Relaxed structures: Ba3Mg2Cu2Bi4

Biaxial strain was applied to Ba3Mg2Cu2Bi4 in the (0001) plane. Positive strain is tensile. Indices refer to the conventional cell of the ordered crystal (P-3m1). The atoms and the rest of the lattice relaxed, so that the only stress is the imposed one.

Ba3Mg2Cu2Bi4 (P-3m1), relaxed in vdW-DF2 (VASP):
{"group": "P-3m1", "cell": {"a": 4.969, "c": 18.276}, "sites": [["Ba", "1a", 0, 0, 0], ["Ba", "2c", 0, 0, 0.266], ["Bi", "2d", "1/3", "2/3", 0.133], ["Bi", "2d", "1/3", "2/3", 0.6091], ["Cu", "2d", "1/3", "2/3", 0.8669], ["Mg", "2d", "1/3", "2/3", 0.4429]]}

Ba3Mg2Cu2Bi4 (P-3m1), -2% biaxial strain in the (0001) plane, relaxed in r2SCAN (VASP):
{"group": "P-3m1", "cell": {"a": 4.69, "c": 18.107}, "sites": [["Ba", "1a", 0, 0, 0], ["Ba", "2c", 0, 0, 0.2658], ["Bi", "2d", "1/3", "2/3", 0.1328], ["Bi", "2d", "1/3", "2/3", 0.6091], ["Cu", "2d", "1/3", "2/3", 0.8663], ["Mg", "2d", "1/3", "2/3", 0.4452]]}

Ba3Mg2Cu2Bi4 (P-3m1), -2% biaxial strain in the (0001) plane, relaxed in PBEsol (VASP):
{"group": "P-3m1", "cell": {"a": 4.653, "c": 17.871}, "sites": [["Ba", "1a", 0, 0, 0], ["Ba", "2c", 0, 0, 0.2651], ["Bi", "2d", "1/3", "2/3", 0.1322], ["Bi", "2d", "1/3", "2/3", 0.6116], ["Cu", "2d", "1/3", "2/3", 0.8662], ["Mg", "2d", "1/3", "2/3", 0.4452]]}

Ba3Mg2Cu2Bi4 (P-3m1), -2% biaxial strain in the (0001) plane, relaxed in vdW-DF2 (VASP):
{"group": "P-3m1", "cell": {"a": 4.87, "c": 18.5}, "sites": [["Ba", "1a", 0, 0, 0], ["Ba", "2c", 0, 0, 0.2662], ["Bi", "2d", "1/3", "2/3", 0.133], ["Bi", "2d", "1/3", "2/3", 0.6087], ["Cu", "2d", "1/3", "2/3", 0.8668], ["Mg", "2d", "1/3", "2/3", 0.4439]]}

Ba3Mg2Cu2Bi4 (P-3m1), -1% biaxial strain in the (0001) plane, relaxed in r2SCAN (VASP):
{"group": "P-3m1", "cell": {"a": 4.738, "c": 17.994}, "sites": [["Ba", "1a", 0, 0, 0], ["Ba", "2c", 0, 0, 0.2657], ["Bi", "2d", "1/3", "2/3", 0.1328], ["Bi", "2d", "1/3", "2/3", 0.6093], ["Cu", "2d", "1/3", "2/3", 0.8663], ["Mg", "2d", "1/3", "2/3", 0.4445]]}

Ba3Mg2Cu2Bi4 (P-3m1), -1% biaxial strain in the (0001) plane, relaxed in PBEsol (VASP):
{"group": "P-3m1", "cell": {"a": 4.7, "c": 17.694}, "sites": [["Ba", "1a", 0, 0, 0], ["Ba", "2c", 0, 0, 0.2643], ["Bi", "2d", "1/3", "2/3", 0.1319], ["Bi", "2d", "1/3", "2/3", 0.6121], ["Cu", "2d", "1/3", "2/3", 0.8667], ["Mg", "2d", "1/3", "2/3", 0.4442]]}

Ba3Mg2Cu2Bi4 (P-3m1), -1% biaxial strain in the (0001) plane, relaxed in vdW-DF2 (VASP):
{"group": "P-3m1", "cell": {"a": 4.919, "c": 18.388}, "sites": [["Ba", "1a", 0, 0, 0], ["Ba", "2c", 0, 0, 0.2661], ["Bi", "2d", "1/3", "2/3", 0.133], ["Bi", "2d", "1/3", "2/3", 0.6089], ["Cu", "2d", "1/3", "2/3", 0.867], ["Mg", "2d", "1/3", "2/3", 0.4434]]}

Ba3Mg2Cu2Bi4 (P-3m1), +1% biaxial strain in the (0001) plane, relaxed in r2SCAN (VASP):
{"group": "P-3m1", "cell": {"a": 4.834, "c": 17.756}, "sites": [["Ba", "1a", 0, 0, 0], ["Ba", "2c", 0, 0, 0.2653], ["Bi", "2d", "1/3", "2/3", 0.1325], ["Bi", "2d", "1/3", "2/3", 0.6098], ["Cu", "2d", "1/3", "2/3", 0.8667], ["Mg", "2d", "1/3", "2/3", 0.4433]]}

Ba3Mg2Cu2Bi4 (P-3m1), +1% biaxial strain in the (0001) plane, relaxed in PBEsol (VASP):
{"group": "P-3m1", "cell": {"a": 4.795, "c": 17.423}, "sites": [["Ba", "1a", 0, 0, 0], ["Ba", "2c", 0, 0, 0.2639], ["Bi", "2d", "1/3", "2/3", 0.1317], ["Bi", "2d", "1/3", "2/3", 0.6127], ["Cu", "2d", "1/3", "2/3", 0.8668], ["Mg", "2d", "1/3", "2/3", 0.4426]]}

Ba3Mg2Cu2Bi4 (P-3m1), +1% biaxial strain in the (0001) plane, relaxed in vdW-DF2 (VASP):
{"group": "P-3m1", "cell": {"a": 5.019, "c": 18.164}, "sites": [["Ba", "1a", 0, 0, 0], ["Ba", "2c", 0, 0, 0.266], ["Bi", "2d", "1/3", "2/3", 0.133], ["Bi", "2d", "1/3", "2/3", 0.6093], ["Cu", "2d", "1/3", "2/3", 0.8668], ["Mg", "2d", "1/3", "2/3", 0.4424]]}

Ba3Mg2Cu2Bi4 (P-3m1), +2% biaxial strain in the (0001) plane, relaxed in r2SCAN (VASP) (doubtful):
{"group": "P-3m1", "cell": {"a": 4.882, "c": 17.641}, "sites": [["Ba", "1a", 0, 0, 0], ["Ba", "2c", 0, 0, 0.2651], ["Bi", "2d", "1/3", "2/3", 0.1324], ["Bi", "2d", "1/3", "2/3", 0.6101], ["Cu", "2d", "1/3", "2/3", 0.8671], ["Mg", "2d", "1/3", "2/3", 0.4427]]}

Ba3Mg2Cu2Bi4 (P-3m1), +2% biaxial strain in the (0001) plane, relaxed in PBEsol (VASP):
{"group": "P-3m1", "cell": {"a": 4.843, "c": 17.285}, "sites": [["Ba", "1a", 0, 0, 0], ["Ba", "2c", 0, 0, 0.2636], ["Bi", "2d", "1/3", "2/3", 0.1315], ["Bi", "2d", "1/3", "2/3", 0.6131], ["Cu", "2d", "1/3", "2/3", 0.8668], ["Mg", "2d", "1/3", "2/3", 0.4418]]}

Ba3Mg2Cu2Bi4 (P-3m1), +2% biaxial strain in the (0001) plane, relaxed in vdW-DF2 (VASP):
{"group": "P-3m1", "cell": {"a": 5.068, "c": 18.051}, "sites": [["Ba", "1a", 0, 0, 0], ["Ba", "2c", 0, 0, 0.2659], ["Bi", "2d", "1/3", "2/3", 0.1331], ["Bi", "2d", "1/3", "2/3", 0.6095], ["Cu", "2d", "1/3", "2/3", 0.8668], ["Mg", "2d", "1/3", "2/3", 0.4419]]}

Ba3Mg2Cu2Bi4 (P-3m1), +2% biaxial strain in the (0001) plane, other dimensions held, relaxed in r2SCAN (VASP):
{"group": "P-3m1", "cell": {"a": 4.882, "c": 17.877}, "sites": [["Ba", "1a", 0, 0, 0], ["Ba", "2c", 0, 0, 0.2655], ["Bi", "2d", "1/3", "2/3", 0.1327], ["Bi", "2d", "1/3", "2/3", 0.6094], ["Cu", "2d", "1/3", "2/3", 0.8664], ["Mg", "2d", "1/3", "2/3", 0.4432]]}

Ba3Mg2Cu2Bi4 (P-3m1), +2% biaxial strain in the (0001) plane, other dimensions held, relaxed in PBEsol (VASP):
{"group": "P-3m1", "cell": {"a": 4.843, "c": 17.559}, "sites": [["Ba", "1a", 0, 0, 0], ["Ba", "2c", 0, 0, 0.264], ["Bi", "2d", "1/3", "2/3", 0.1318], ["Bi", "2d", "1/3", "2/3", 0.6122], ["Cu", "2d", "1/3", "2/3", 0.8668], ["Mg", "2d", "1/3", "2/3", 0.4425]]}

Ba3Mg2Cu2Bi4 (P-3m1), +2% biaxial strain in the (0001) plane, other dimensions held, relaxed in vdW-DF2 (VASP):
{"group": "P-3m1", "cell": {"a": 5.068, "c": 18.277}, "sites": [["Ba", "1a", 0, 0, 0], ["Ba", "2c", 0, 0, 0.2661], ["Bi", "2d", "1/3", "2/3", 0.1331], ["Bi", "2d", "1/3", "2/3", 0.609], ["Cu", "2d", "1/3", "2/3", 0.867], ["Mg", "2d", "1/3", "2/3", 0.4424]]}
